Relaxed structures from a DFT study of one NH3 molecule in amorphous silicon oxycarbide with 9% C and no H (modelled as Si42C10O64)

They can include metastable forms, forms that only their symmetry keeps from distorting, and reference structures, such as a clean host or a free molecule. Many lattices were held, and may come from another functional. Learned potentials proposed many of the starting structures, and made any amorphous part.

A cell of the film with one added NH3 (10 C, 3 H, 1 N, 64 O and 42 Si atoms), relaxed in r2SCAN+rVV10:
120
Lattice="11.4653 -0.0098 0.0348 -0.0104 11.7536 -0.1837 0.0364 -0.1831 11.8966" pbc="T T T"
Si 0.897 6.295 -0.056
Si 11.301 8.894 -0.075
O 1.113 7.901 0.006
Si 8.171 8.623 0.134
O 3.384 0.623 0.218
Si 5.339 9.496 0.246
Si 2.578 3.985 0.327
O 0.198 10.369 0.415
O 9.294 5.458 0.531
Si 5.61 3.973 0.59
O 1.154 3.369 0.828
Si 8.742 3.995 0.957
C 9.83 8.283 0.979
O 3.935 9.264 1.082
C 6.947 9.539 1.205
Si 10.018 6.5 1.548
C 3.926 3.969 1.586
C 7.916 1.195 1.682
C 0.306 5.91 1.681
Si 3.183 0.23 1.793
C 7.055 4.119 1.785
O 4.131 6.819 1.929
Si 0.395 10.926 1.907
O 11.199 0.634 2.043
Si 0.193 3.998 2.004
Si 7.524 11.205 2
C 9.966 3.283 2.133
O 1.986 11.015 2.107
O 4.61 11.458 2.127
O 9.11 10.842 2.204
Si 9.82 1.415 2.386
Si 3.775 8.335 2.409
O 6.81 6.907 2.465
Si 9.663 9.344 2.533
O 2.885 1.581 2.591
Si 6.997 2.515 2.741
Si 3.919 5.44 2.744
Si 6.88 8.501 2.733
O 2.178 8.15 2.873
Si 3.94 2.715 3.004
O 9.369 6.239 3.029
O 11.175 9.826 2.997
Si 6.753 5.426 3.131
Si 1.258 6.761 3.135
O 5.462 2.162 3.189
O 0.861 3.58 3.45
O 8.405 8.758 3.427
C 5.251 9.01 3.512
Si 5.187 10.84 3.516
O 6.754 11.326 3.466
O 5.239 5.057 3.592
Si 9.461 3.201 3.955
C 2.519 5.707 3.979
O 9.921 1.615 4.064
O 7.835 2.965 4.082
O 0.059 6.825 4.276
O 3.277 3.162 4.462
Si 10.085 6.077 4.49
Si 1.915 4.086 4.567
O 7.422 5.534 4.61
O 4.182 11.345 4.667
O 10.043 4.454 4.82
O 4.621 7.062 5.119
Si 5.445 8.423 5.256
Si 3.132 6.63 5.46
O 9.326 6.845 5.681
O 6.917 7.91 5.748
Si 7.737 6.515 5.858
O 2.174 7.892 5.904
O 1.189 4.085 6.04
H 3.496 1.692 6.148
H 2.088 0.839 6.235
O 4.828 9.455 6.283
Si 4.032 10.962 6.272
N 3.027 0.919 6.627
O 3.454 5.756 6.807
O 2.67 10.308 6.966
O 5.289 -0.038 7.188
O 7.532 5.696 7.226
Si 2.058 8.843 7.245
H 2.92 1.181 7.609
Si 0.952 4.461 7.613
O 0.528 9.13 7.715
O 1.338 5.989 8.048
O 10.896 4.548 8.212
Si 2.914 6.352 8.226
O 1.965 3.467 8.439
O 2.923 7.967 8.373
O 10.324 7.294 8.517
Si 5.937 0.051 8.62
O 9.579 10.07 8.626
O 6.749 1.449 8.711
Si 10.722 8.863 8.729
O 4.6 2.997 8.825
Si 7.49 5.393 8.807
O 6.983 10.63 8.8
O 6.99 3.922 9.195
Si 10.459 5.814 9.217
Si 3.287 3.76 9.357
O 3.55 5.385 9.354
O 6.418 6.446 9.413
Si 6.058 2.671 9.518
O 8.918 5.488 9.547
O 4.651 0.222 9.646
Si 8.362 10.548 9.656
O 11.145 8.939 10.266
O 11.392 5.811 10.588
O 8.353 9.297 10.674
O 8.389 0.189 10.77
O 3.067 3.11 10.828
Si 6.137 6.625 10.993
O 5.281 8.001 11.155
Si 4.815 0.476 11.25
C 5.958 2.078 11.359
O 5.48 10.778 11.448
O 8.668 2.803 11.552
O 5.597 5.174 11.56
Si 7.781 1.423 11.726
O 2.338 5.341 11.724
O 7.55 7 11.694

A cell of the film with one added NH3 (10 C, 3 H, 1 N, 64 O and 42 Si atoms), relaxed in r2SCAN+rVV10:
120
Lattice="11.471 -0.129 0.153 -0.1281 11.8684 0.2918 0.1527 0.2932 11.757" pbc="T T T"
Si 3.932 5.414 0.291
O 10.343 5.046 0.411
O 3.368 6.908 0.431
O 7.396 7.17 0.361
Si 11.165 6.387 0.533
O 10.149 7.558 1.079
Si 3.756 8.268 1.208
O 6.797 0.234 1.363
O 8.413 3.746 1.386
O 0.865 6.329 1.468
O 4.15 4.685 1.735
O 5.305 8.099 1.736
Si 6.785 7.376 1.859
O 2.562 8.286 2.344
Si 8.266 4.673 2.709
Si 1.328 7.223 2.717
Si 9.72 7.359 2.657
C 6.654 5.724 2.786
O 9.498 5.741 2.863
Si 5.103 4.776 3.067
C 8.051 8.044 3.222
Si 6.833 11.727 3.245
O 8.256 10.918 3.381
O 0.037 11.427 3.543
O 5.521 3.316 3.637
C 11.306 7.966 3.562
O 5.623 10.627 3.59
O 1.812 6.053 3.736
O 8.458 3.582 3.893
Si 0.037 9.87 4.059
O 10.282 1.51 4.172
Si 6.868 6.875 4.219
O 4.28 5.487 4.303
Si 8.392 9.546 4.299
Si 0.077 0.687 4.461
C 7.158 1.104 4.459
O 5.628 7.944 4.458
Si 8.805 2.163 4.584
O 4.22 1.341 4.683
O 1.581 1.252 4.773
Si 5.596 9.546 4.836
Si 5.583 2.234 4.851
Si 2.951 6.187 4.863
O 1.455 9.886 4.946
O 3.025 7.785 5.147
C 9.979 9.462 5.229
Si 10.678 7.686 5.345
O 7.124 5.951 5.533
O 9.685 6.414 5.614
Si 2.93 1.261 5.678
C 7.154 9.827 5.709
O 4.435 9.94 5.902
Si 1.971 8.731 5.963
O 9.081 2.583 6.113
Si 7.194 11.644 6.136
O 2.43 5.567 6.27
O 11.123 11.707 6.348
O 5.382 2.99 6.362
C 0.486 7.816 6.513
Si 8.369 6.127 6.555
Si 9.909 10.66 6.627
O 2.871 2.568 6.656
O 6.1 0.107 6.842
O 8.663 11.692 6.845
O 3.242 11.992 7.099
Si 1.258 6.236 7.176
O 8.101 7.589 7.218
Si 7.077 8.81 7.287
O 11.502 5.068 7.435
O 5.529 8.221 7.449
O 2.737 9.011 7.387
Si 4.319 9.325 7.45
Si 4.188 2.925 7.563
Si 8.955 2.973 7.644
C 8.661 4.841 7.848
O 10.082 9.716 7.928
Si 4.623 11.971 8.04
Si 10.987 8.383 8.119
O 7.722 2.082 8.232
O 10.278 2.561 8.491
Si 10.299 5.442 8.474
O 3.622 4.051 8.613
O 1.868 6.667 8.638
O 10.223 7.061 8.708
O 7.355 9.684 8.656
C 4.832 1.601 8.777
C 4.638 10.39 8.983
H 0.614 0.895 9.11
O 0.541 9.025 9.081
Si 6.5 2.308 9.265
O 6.3 3.939 9.258
Si 7.563 4.975 9.345
O 7.171 6.535 9.531
O 1.21 3.555 9.57
Si 1.5 7.869 9.681
O 10.654 4.671 9.807
Si 6.236 9.947 9.813
N 0.12 1.263 9.926
Si 11.091 3.018 9.874
Si 2.732 3.801 9.973
O 2.739 8.748 10.147
H 10.745 0.575 10.2
Si 3.866 1.115 10.325
Si 3.437 10.165 10.43
O 2.728 11.668 10.447
O 5.856 8.528 10.52
H 0.721 1.097 10.736
O 7.017 1.748 10.717
O 8.271 4.558 10.721
O 3.069 2.418 10.786
O 0.634 7.192 10.82
Si 6.527 7.113 10.886
O 6.718 10.995 10.987
O 3.068 4.947 11.059
O 10.254 2.853 11.321
O 5.542 5.931 11.379
O 4.856 0.646 11.521
Si 6.464 0.476 11.57
Si 9.44 4.199 11.774
O 3.877 9.878 12.001

A cell of the film with one added NH3 (10 C, 3 H, 1 N, 64 O and 42 Si atoms), relaxed in r2SCAN+rVV10:
120
Lattice="11.471 -0.129 0.153 -0.1281 11.8684 0.2918 0.1527 0.2932 11.757" pbc="T T T"
Si 3.821 5.389 0.294
O 7.295 7.096 0.336
O 3.309 6.905 0.427
O 10.436 4.913 0.471
Si 11.164 6.329 0.521
O 10.092 7.456 1.045
Si 3.727 8.266 1.191
O 6.872 0.204 1.344
O 8.342 3.729 1.444
O 0.868 6.339 1.452
O 4.128 4.698 1.741
O 5.264 8.059 1.744
Si 6.745 7.342 1.85
O 2.539 8.308 2.334
Si 9.698 7.329 2.64
Si 1.305 7.253 2.691
Si 8.231 4.663 2.777
C 6.631 5.71 2.807
O 9.482 5.712 2.885
Si 5.088 4.745 3.067
C 8.037 8.021 3.211
Si 6.892 11.695 3.217
O 8.306 10.877 3.346
C 11.28 7.981 3.524
O 0.054 11.464 3.529
O 5.534 3.291 3.608
O 5.671 10.598 3.552
O 1.788 6.079 3.713
O 8.452 3.581 3.958
Si 0.031 9.903 4.018
O 10.313 1.537 4.17
Si 6.862 6.872 4.219
O 4.262 5.467 4.313
Si 8.403 9.53 4.286
C 7.199 1.062 4.416
Si 0.121 0.721 4.455
O 5.627 7.934 4.482
O 4.236 1.293 4.571
Si 8.83 2.144 4.609
O 1.602 1.319 4.788
Si 5.625 2.148 4.788
Si 2.94 6.23 4.808
Si 5.607 9.553 4.821
O 1.46 9.899 4.884
O 3.036 7.819 5.11
C 9.99 9.479 5.21
Si 10.683 7.719 5.322
O 7.132 5.921 5.534
Si 3 1.366 5.637
O 9.693 6.439 5.613
C 7.167 9.817 5.695
Si 1.984 8.778 5.925
O 4.443 9.985 5.868
O 9.143 2.558 6.145
Si 7.205 11.637 6.123
O 2.431 5.639 6.243
O 5.544 2.748 6.308
O 11.151 11.715 6.323
O 3.022 2.749 6.501
C 0.497 7.864 6.485
Si 8.388 6.127 6.552
Si 9.929 10.687 6.604
H 5.574 5.028 6.657
O 3.413 0.252 6.8
O 8.679 11.709 6.813
H 3.991 5.403 7.056
O 0.047 5.232 7.221
Si 1.253 6.301 7.151
O 8.061 7.567 7.213
O 6.014 11.937 7.158
Si 7.063 8.812 7.271
O 2.738 9.071 7.35
N 4.835 4.894 7.351
O 5.497 8.253 7.428
Si 4.318 9.405 7.431
Si 4.242 3.118 7.566
Si 8.994 2.945 7.673
Si 4.78 0.2 7.751
C 8.701 4.836 7.865
O 10.078 9.74 7.903
Si 10.999 8.432 8.095
O 7.763 2.081 8.263
H 5.107 5.286 8.252
Si 10.332 5.497 8.422
O 10.315 2.561 8.581
O 1.869 6.702 8.615
O 10.215 7.102 8.647
O 7.356 9.657 8.645
C 4.863 1.685 8.802
O 3.238 3.827 8.778
C 4.645 10.446 8.973
O 0.532 9.037 9.083
Si 6.539 2.292 9.3
O 6.404 3.932 9.373
Si 7.625 5.008 9.382
O 7.069 6.523 9.485
Si 1.489 7.887 9.685
O 10.826 4.805 9.769
Si 6.237 9.948 9.794
Si 10.973 3.192 9.932
O 1.054 3.095 10.022
O 2.735 8.767 10.127
Si 2.581 3.607 10.216
Si 3.916 1.105 10.371
Si 3.434 10.193 10.418
O 2.752 11.693 10.45
O 5.804 8.527 10.486
O 7.082 1.721 10.734
O 8.384 4.785 10.77
O 0.607 7.175 10.8
Si 6.418 7.09 10.853
O 3.215 2.37 11.046
O 6.801 10.945 10.971
O 2.87 4.89 11.18
O 10.078 2.851 11.258
O 5.394 5.906 11.279
O 4.942 0.538 11.492
Si 6.545 0.423 11.554
Si 9.391 4.197 11.877
O 3.871 9.867 11.988

A cell of the film with one added NH3 (10 C, 3 H, 1 N, 64 O and 42 Si atoms), relaxed in r2SCAN+rVV10:
120
Lattice="11.471 -0.129 0.153 -0.1281 11.8684 0.2918 0.1527 0.2932 11.757" pbc="T T T"
Si 3.904 5.392 0.289
O 10.343 5.012 0.438
O 3.352 6.887 0.433
O 7.378 7.126 0.376
Si 11.15 6.374 0.548
O 10.118 7.519 1.093
Si 3.74 8.246 1.214
O 6.805 0.241 1.38
O 8.416 3.687 1.445
O 0.849 6.285 1.481
O 4.126 4.658 1.735
O 5.287 8.07 1.745
H 0.102 1.805 1.806
Si 6.77 7.357 1.87
H 1.679 1.636 2.291
O 2.542 8.252 2.345
N 0.744 1.918 2.594
Si 1.309 7.194 2.727
Si 9.703 7.332 2.676
H 0.782 2.915 2.823
Si 8.231 4.655 2.758
C 6.632 5.705 2.791
O 9.477 5.708 2.882
Si 5.082 4.758 3.072
C 8.033 8.024 3.229
Si 6.821 11.729 3.262
O 8.236 10.911 3.387
O 0.041 11.357 3.369
C 11.292 7.936 3.562
O 5.61 10.623 3.59
O 5.471 3.297 3.653
O 1.8 6.019 3.748
O 8.373 3.597 3.969
Si 0.025 9.866 4.015
Si 0.138 0.807 4.129
O 10.135 1.489 4.053
Si 6.846 6.866 4.225
O 4.271 5.49 4.299
Si 8.382 9.541 4.3
C 7.126 1.105 4.486
O 5.617 7.94 4.469
Si 8.758 2.151 4.613
O 4.241 1.294 4.73
O 1.654 1.179 4.771
Si 5.589 9.547 4.84
Si 5.571 2.222 4.878
Si 2.951 6.2 4.862
O 1.452 9.897 4.896
O 3.02 7.802 5.102
C 9.975 9.464 5.198
Si 10.672 7.701 5.344
O 7.109 5.925 5.527
O 9.678 6.424 5.626
Si 2.939 1.208 5.716
C 7.146 9.826 5.711
Si 1.98 8.762 5.923
O 4.428 9.944 5.903
O 9.15 2.574 6.135
Si 7.194 11.641 6.149
O 11.091 11.806 6.051
O 2.453 5.604 6.288
O 5.378 2.988 6.39
Si 8.349 6.126 6.545
C 0.503 7.854 6.492
Si 9.967 10.762 6.515
O 2.875 2.532 6.678
O 8.671 11.713 6.818
O 3.265 11.959 7.146
Si 1.268 6.286 7.167
O 8.062 7.576 7.208
O 5.997 11.959 7.182
Si 7.066 8.816 7.286
O 11.496 5.123 7.389
O 2.734 9.005 7.367
O 5.519 8.224 7.45
Si 4.311 9.33 7.455
Si 4.18 2.896 7.588
Si 9 2.973 7.662
O 10.21 9.861 7.846
C 8.681 4.85 7.853
Si 11.028 8.49 8.073
Si 4.642 11.955 8.077
O 7.765 2.094 8.256
Si 10.292 5.574 8.399
O 10.321 2.617 8.583
O 3.575 4.008 8.647
O 10.193 7.18 8.616
O 1.836 6.668 8.656
O 7.363 9.664 8.666
C 4.849 1.591 8.807
C 4.645 10.37 9.005
O 0.548 9.045 9.094
Si 6.523 2.292 9.28
O 6.324 3.927 9.281
Si 7.59 4.954 9.359
O 7.202 6.507 9.568
O 1.188 3.373 9.665
Si 1.48 7.879 9.696
O 10.753 4.906 9.773
Si 6.244 9.925 9.826
Si 11.061 3.314 9.855
Si 2.725 3.741 10.021
O 2.739 8.731 10.156
Si 3.878 1.088 10.356
Si 3.433 10.153 10.443
O 5.856 8.501 10.526
O 2.743 11.656 10.469
O 7.037 1.726 10.729
O 8.336 4.503 10.715
O 0.61 7.21 10.841
O 3.137 2.412 10.864
Si 6.512 7.086 10.898
O 6.725 10.966 11.005
O 3.005 4.931 11.078
O 10.341 2.907 11.28
O 5.512 5.899 11.363
O 4.875 0.617 11.546
Si 6.483 0.453 11.584
Si 9.428 4.167 11.844
O 3.872 9.856 12.015

A cell of the film with one added NH3 (10 C, 3 H, 1 N, 64 O and 42 Si atoms), relaxed in r2SCAN+rVV10:
120
Lattice="11.471 -0.129 0.153 -0.1281 11.8684 0.2918 0.1527 0.2932 11.757" pbc="T T T"
Si 3.99 5.403 0.299
O 7.439 7.152 0.34
O 10.423 5.06 0.404
Si 11.228 6.421 0.521
O 3.448 6.901 0.451
O 10.198 7.577 1.056
O 7.172 0.059 1.175
Si 3.839 8.273 1.206
O 8.489 3.738 1.417
O 0.926 6.363 1.457
H 4.741 0.359 1.624
O 4.264 4.659 1.732
O 5.377 8.091 1.748
Si 6.867 7.394 1.847
H 5.307 1.849 2.021
O 2.629 8.321 2.321
N 5.186 0.898 2.371
Si 9.787 7.406 2.64
Si 8.354 4.701 2.737
Si 1.39 7.266 2.701
C 6.749 5.744 2.774
O 9.578 5.779 2.85
Si 5.197 4.821 3.079
Si 6.73 11.831 3.133
H 4.539 0.948 3.165
C 8.121 8.09 3.198
O 8.218 11.038 3.436
C 11.377 8.023 3.532
O 5.682 10.54 3.532
O 0.143 11.493 3.506
O 5.597 3.381 3.713
O 1.876 6.098 3.727
O 8.555 3.629 3.932
Si 0.107 9.936 4.02
O 10.374 1.557 4.119
Si 6.971 6.894 4.208
O 4.353 5.559 4.269
Si 8.43 9.641 4.256
Si 0.165 0.744 4.431
C 7.233 1.186 4.512
O 5.72 7.923 4.494
Si 8.909 2.191 4.604
O 1.674 1.31 4.781
O 4.305 1.456 4.818
Si 3.033 6.264 4.833
Si 5.675 9.54 4.818
O 1.533 9.958 4.905
Si 5.703 2.334 4.97
O 3.097 7.865 5.08
C 10.04 9.531 5.181
Si 10.748 7.757 5.314
O 7.245 5.907 5.481
O 9.789 6.455 5.588
C 7.219 9.851 5.692
Si 2.974 1.32 5.759
Si 2.053 8.805 5.918
O 4.511 9.965 5.879
O 9.341 2.618 6.113
Si 7.261 11.679 6.107
O 2.557 5.661 6.263
O 11.193 11.766 6.308
O 5.447 3.111 6.452
Si 8.473 6.121 6.513
C 0.573 7.892 6.472
Si 9.979 10.722 6.589
O 2.923 2.614 6.745
O 3.422 0.145 6.835
O 6.163 0.126 6.827
O 8.726 11.731 6.826
Si 1.36 6.323 7.139
O 0.139 5.265 7.203
O 8.147 7.565 7.167
Si 7.142 8.799 7.222
O 5.589 8.216 7.41
O 2.812 9.034 7.357
Si 4.396 9.337 7.422
Si 4.252 2.962 7.639
Si 9.131 2.983 7.64
C 8.806 4.853 7.834
O 10.169 9.778 7.885
Si 4.699 11.978 8.034
O 7.851 2.107 8.13
Si 11.088 8.47 8.077
Si 10.418 5.55 8.394
O 10.42 2.6 8.596
O 1.924 6.714 8.627
O 10.294 7.15 8.631
O 7.449 9.636 8.593
O 3.657 4.044 8.722
C 4.947 1.611 8.774
C 4.726 10.385 8.96
O 0.627 9.08 9.061
Si 6.645 2.294 9.195
O 6.445 3.926 9.246
Si 7.701 4.966 9.331
O 7.283 6.51 9.536
O 1.303 3.276 9.742
Si 1.563 7.918 9.673
Si 6.334 9.896 9.738
O 10.92 4.877 9.75
Si 11.173 3.279 9.877
Si 2.821 3.723 10.097
O 2.812 8.771 10.161
Si 4.048 1.099 10.345
Si 3.543 10.175 10.427
O 5.912 8.493 10.46
O 2.884 11.692 10.479
O 7.233 1.704 10.602
O 8.454 4.532 10.682
O 0.687 7.243 10.809
O 3.357 2.424 10.923
Si 6.58 7.088 10.861
O 6.926 10.921 10.852
O 3.054 4.935 11.137
O 10.416 2.917 11.284
O 5.577 5.902 11.325
Si 6.752 0.393 11.438
O 5.123 0.571 11.449
Si 9.528 4.192 11.831
O 3.997 9.877 11.996

A cell of the film with one added NH3 (10 C, 3 H, 1 N, 64 O and 42 Si atoms), relaxed in r2SCAN+rVV10:
120
Lattice="11.471 -0.129 0.153 -0.1281 11.8684 0.2918 0.1527 0.2932 11.757" pbc="T T T"
Si 3.875 5.4 0.301
O 10.217 5.178 0.393
O 7.334 7.179 0.382
Si 11.1 6.484 0.543
O 3.306 6.888 0.459
H 8.836 0.607 1.087
O 10.093 7.645 1.108
Si 3.691 8.272 1.202
O 6.553 0.034 1.305
O 8.348 3.817 1.414
O 0.777 6.349 1.482
H 8.358 2.053 1.703
O 4.118 4.663 1.738
O 5.241 8.109 1.737
Si 6.729 7.406 1.882
N 8.618 1.095 1.956
O 2.496 8.298 2.338
H 9.498 1.125 2.478
Si 1.271 7.238 2.727
Si 9.674 7.4 2.685
Si 8.222 4.732 2.776
C 6.603 5.749 2.805
O 9.472 5.772 2.873
Si 5.068 4.774 3.074
Si 7.031 11.855 3.148
C 8.006 8.046 3.258
O 8.32 10.854 3.415
O 5.531 3.33 3.648
C 11.258 7.984 3.585
O 5.744 10.739 3.639
O -0.04 11.452 3.559
O 1.764 6.051 3.726
O 8.472 3.613 3.928
Si -0.016 9.891 4.076
O 10.282 1.57 4.229
Si 6.803 6.906 4.238
O 4.234 5.486 4.3
Si 8.362 9.528 4.356
Si 0.067 0.706 4.486
C 7.187 1.152 4.52
O 5.596 8.001 4.465
O 1.578 1.254 4.741
O 4.221 1.36 4.675
Si 8.796 2.213 4.69
Si 2.907 6.197 4.849
Si 5.607 9.632 4.816
Si 5.587 2.242 4.865
O 1.422 9.913 4.93
O 2.982 7.796 5.107
C 9.954 9.467 5.279
Si 10.64 7.702 5.369
O 7.068 5.937 5.526
O 9.644 6.422 5.631
Si 2.922 1.27 5.654
C 7.142 9.841 5.749
Si 1.946 8.751 5.933
O 4.416 9.965 5.879
Si 7.18 11.666 6.147
O 9.149 2.631 6.204
O 2.391 5.589 6.266
O 5.35 3.013 6.374
O 11.111 11.731 6.363
Si 8.31 6.125 6.545
C 0.466 7.844 6.511
O 2.835 2.585 6.618
Si 9.888 10.699 6.656
O 3.347 0.13 6.777
O 6.086 0.12 6.859
O 8.648 11.734 6.866
Si 1.22 6.263 7.165
O 8.032 7.568 7.217
Si 7.033 8.807 7.284
O 11.438 5.11 7.405
O 5.485 8.217 7.436
O 2.712 9.005 7.356
Si 4.29 9.334 7.417
Si 4.132 2.928 7.552
Si 8.942 2.99 7.734
C 8.623 4.861 7.871
O 10.078 9.781 7.966
Si 4.589 11.972 8.02
Si 10.989 8.459 8.11
O 7.698 2.106 8.292
Si 10.238 5.567 8.416
O 3.516 4.031 8.617
O 10.251 2.613 8.659
O 1.796 6.637 8.654
O 10.158 7.165 8.66
O 7.326 9.651 8.661
C 4.765 1.605 8.755
C 4.598 10.388 8.955
O 0.557 9.049 9.073
Si 6.424 2.309 9.284
O 6.239 3.95 9.268
Si 7.507 4.977 9.352
O 7.153 6.534 9.577
O 1.138 3.419 9.658
Si 1.479 7.871 9.676
O 10.69 4.917 9.798
Si 6.182 9.926 9.78
Si 11.017 3.333 9.901
Si 2.684 3.762 10.004
O 2.767 8.69 10.101
Si 3.748 1.07 10.264
Si 3.38 10.152 10.392
O 2.624 11.627 10.357
O 5.788 8.519 10.512
O 6.889 1.736 10.748
O 8.257 4.49 10.69
O 3.061 2.404 10.807
O 0.591 7.264 10.841
Si 6.465 7.121 10.907
O 6.676 10.979 10.922
O 2.997 4.934 11.071
O 10.3 2.986 11.343
O 4.728 0.54 11.427
O 5.483 5.926 11.379
Si 6.324 0.403 11.522
Si 9.38 4.28 11.813
O 3.792 9.862 11.976

A cell of the film with one added NH3 (10 C, 3 H, 1 N, 64 O and 42 Si atoms), relaxed in r2SCAN+rVV10:
120
Lattice="11.7218 -0.2661 -0.0354 -0.2665 11.6506 -0.3247 -0.0356 -0.3248 11.7668" pbc="T T T"
Si 9.316 10.224 -0.155
O 9.783 6.65 0.396
O 7.27 6.359 0.959
Si 1.481 8.694 0.986
O 10.371 2.285 1.118
Si 9.042 3.22 1.111
O 9.172 10.027 1.441
O 1.505 10.258 1.381
Si 1.78 0.195 1.52
Si 6.514 1.516 1.517
O 2.892 8.017 1.51
Si 8.787 6.313 1.667
O 7.795 2.433 1.755
O 0.196 8.074 1.754
O 6.879 0.03 2.017
O 3.052 0.871 2.191
O 0.509 0.958 2.155
Si 11.281 1.932 2.385
O 5.298 2.035 2.449
C 9.217 4.617 2.413
O 0.197 3.656 2.849
Si 8.657 9.413 2.872
C 9.21 7.568 2.972
Si 11.086 7.514 3.087
Si 3.272 7.98 3.092
O 7.029 9.644 3.062
Si 6.236 11.066 3.152
Si 4.207 1.14 3.265
O 4.62 11.333 3.3
Si 10.902 4.531 3.425
O 10.209 1.483 3.51
O 11.543 6.008 3.552
O 4.722 8.451 3.64
O 2.956 6.533 3.742
O 2.319 9.062 3.739
O 6.778 7.062 3.959
O 9.293 10.374 4.017
Si 8.506 4.057 4.179
O -0.197 8.862 4.244
O 1.231 11.24 4.271
O 7.637 2.694 4.356
Si 8.301 6.954 4.545
O 3.699 1.995 4.557
Si 1.161 9.647 4.625
O 7.048 0.201 4.792
Si 5.65 7.838 4.827
Si 10.497 2.046 5.016
C 10.197 3.827 4.995
O 0.351 1.928 5.289
O 2.805 4.507 5.284
Si 3.106 6.102 5.311
O 5.33 3.907 5.357
Si 7.628 1.526 5.496
C 8.015 5.321 5.504
Si 9.462 10.954 5.521
Si 3.836 3.273 5.558
O 8.716 8.111 5.551
Si 0.825 0.466 5.764
C 4.828 6.595 5.911
O 6.346 8.848 5.928
O 11.04 10.912 5.88
C 9.328 1.107 6.085
Si 6.09 5.176 6.086
O 1.494 9.479 6.19
O 2.041 6.924 6.274
Si 9.573 4.572 6.58
O 8.672 10.194 6.694
O 6.714 2.047 6.752
Si 7.804 8.799 6.794
O 1.748 0.625 7.061
O 3.526 2.848 7.094
Si 2.013 8.322 7.163
O 10.872 5.259 7.394
Si 4.544 7.273 7.615
O 3.582 8.585 7.59
Si 9.694 1.65 7.811
O 8.168 7.462 7.783
Si 7.05 3.127 7.947
C 6.252 4.827 7.926
O 11.32 1.546 8.043
C 8.907 3.371 7.954
O 1.352 4.071 8.068
H 5.941 9.889 8.186
N 6.948 9.779 8.317
Si 0.974 0.984 8.436
Si 2.683 3.199 8.448
O 3.734 6.113 8.439
H 7.376 10.71 8.36
Si 7.204 6.387 8.544
O 5.877 7.435 8.547
O 1.086 8.396 8.481
Si 0.155 5.004 8.642
O 9.043 0.745 9.027
O 0.43 11.282 8.967
O 2.053 1.913 9.207
Si 4.76 5.073 9.156
H 7.079 9.332 9.226
O 6.476 2.399 9.302
O 3.789 3.817 9.476
O 1.002 6.088 9.483
Si 9.211 4.027 9.706
O 10.845 4.162 9.753
Si 0.594 7.606 9.805
O 10.699 7.342 9.899
C 8.176 5.731 10.028
O 5.376 5.773 10.527
Si 9.446 0.982 10.614
O 11.061 0.897 10.738
Si 9.351 7.022 10.733
Si 0.28 -0.153 10.842
Si 6.882 2.483 10.863
O 8.67 8.527 10.936
C 8.725 2.687 10.997
O 1.306 8.147 11.154
O 10.855 10.032 11.158
Si 6.775 5.386 11.292
O 8.852 -0.36 11.398
O 6.403 3.835 11.614
O 1.629 0.113 11.686
O 6.2 1.248 11.676

A cell of the film with one added NH3 (10 C, 3 H, 1 N, 64 O and 42 Si atoms), relaxed in r2SCAN+rVV10:
120
Lattice="11.7218 -0.2661 -0.0354 -0.2665 11.6506 -0.3247 -0.0356 -0.3248 11.7668" pbc="T T T"
Si 9.334 10.252 -0.113
O 9.83 6.561 0.353
O 7.312 6.348 0.935
Si 1.428 8.728 0.953
O 10.306 2.247 1.141
Si 9.017 3.228 1.112
H 4.298 6.335 1.227
O 2.829 8.047 1.408
O 1.429 10.283 1.37
Si 1.744 0.213 1.523
Si 6.482 1.55 1.517
O 9.221 10.103 1.502
Si 8.839 6.287 1.634
H 5.537 7.338 1.651
O 0.145 8.061 1.691
O 7.726 2.516 1.756
O 6.891 0.088 2.048
N 4.763 6.782 2.02
O 0.453 0.937 2.155
O 2.998 0.897 2.218
Si 11.224 1.896 2.401
O 5.246 2.069 2.424
C 9.216 4.605 2.425
H 5.208 6.062 2.59
O 0.164 3.614 2.853
C 9.21 7.562 2.917
Si 8.649 9.424 2.874
Si 3.435 7.881 2.968
O 7.008 9.651 3.004
Si 11.099 7.501 3.055
Si 6.216 11.078 3.153
Si 4.177 1.165 3.262
O 4.604 11.363 3.272
Si 10.893 4.503 3.434
O 10.152 1.441 3.526
O 11.526 5.984 3.532
O 2.361 8.989 3.563
O 2.93 6.548 3.797
O 4.691 8.587 3.859
O 6.78 7.113 3.978
O 9.201 10.299 4.131
Si 8.496 4.008 4.184
O -0.15 8.842 4.195
O 1.221 11.192 4.244
O 7.628 2.644 4.362
Si 8.328 6.88 4.461
Si 1.267 9.578 4.506
O 3.699 2.022 4.563
O 7.012 0.164 4.83
Si 5.666 7.872 4.912
Si 10.47 1.981 5.035
C 10.186 3.777 5.002
O 0.313 1.831 5.281
O 2.809 4.529 5.325
Si 3.102 6.132 5.348
O 5.327 3.939 5.356
Si 7.597 1.494 5.526
C 8.004 5.298 5.486
O 8.96 7.947 5.491
Si 3.835 3.292 5.572
Si 9.42 10.908 5.622
Si 0.802 0.368 5.764
O 11.006 10.848 5.928
C 4.841 6.622 5.963
O 6.531 8.777 5.992
C 9.292 1.061 6.131
Si 6.084 5.193 6.111
O 1.58 9.454 6.085
O 2.042 6.909 6.342
Si 9.573 4.554 6.573
Si 8.038 8.608 6.633
O 6.692 2.08 6.755
O 8.645 10.086 6.817
O 1.732 0.588 7.051
O 3.544 2.857 7.108
Si 2.028 8.35 7.147
O 10.869 5.261 7.366
O 3.583 8.624 7.605
Si 4.572 7.344 7.665
Si 9.691 1.65 7.839
O 8.224 7.491 7.811
C 6.262 4.859 7.946
O 11.324 1.562 8.03
Si 7.049 3.144 7.956
C 8.905 3.377 7.956
O 1.364 4.098 8.072
Si 0.975 0.991 8.423
Si 2.688 3.218 8.45
O 1.052 8.468 8.429
O 3.768 6.188 8.502
Si 0.162 5.038 8.622
Si 7.208 6.436 8.563
O 5.935 7.526 8.554
O 0.422 11.306 8.974
O 9.057 0.761 9.056
O 2.058 1.923 9.186
Si 4.768 5.106 9.171
O 6.466 2.419 9.302
O 0.993 6.153 9.433
O 3.785 3.855 9.481
Si 9.225 4.04 9.701
O 10.856 4.192 9.739
Si 0.571 7.671 9.754
O 10.673 7.372 9.85
C 8.191 5.756 10.017
O 5.393 5.809 10.548
Si 9.449 0.99 10.635
Si 9.374 7.033 10.743
Si 0.281 -0.119 10.848
O 11.067 0.934 10.752
Si 6.88 2.487 10.857
C 8.723 2.708 10.999
O 1.25 8.224 11.108
O 8.708 8.512 11.06
O 10.861 10.062 11.163
Si 6.813 5.385 11.259
O 8.865 -0.335 11.447
O 6.394 3.851 11.595
O 1.628 0.159 11.692
O 6.19 1.262 11.674
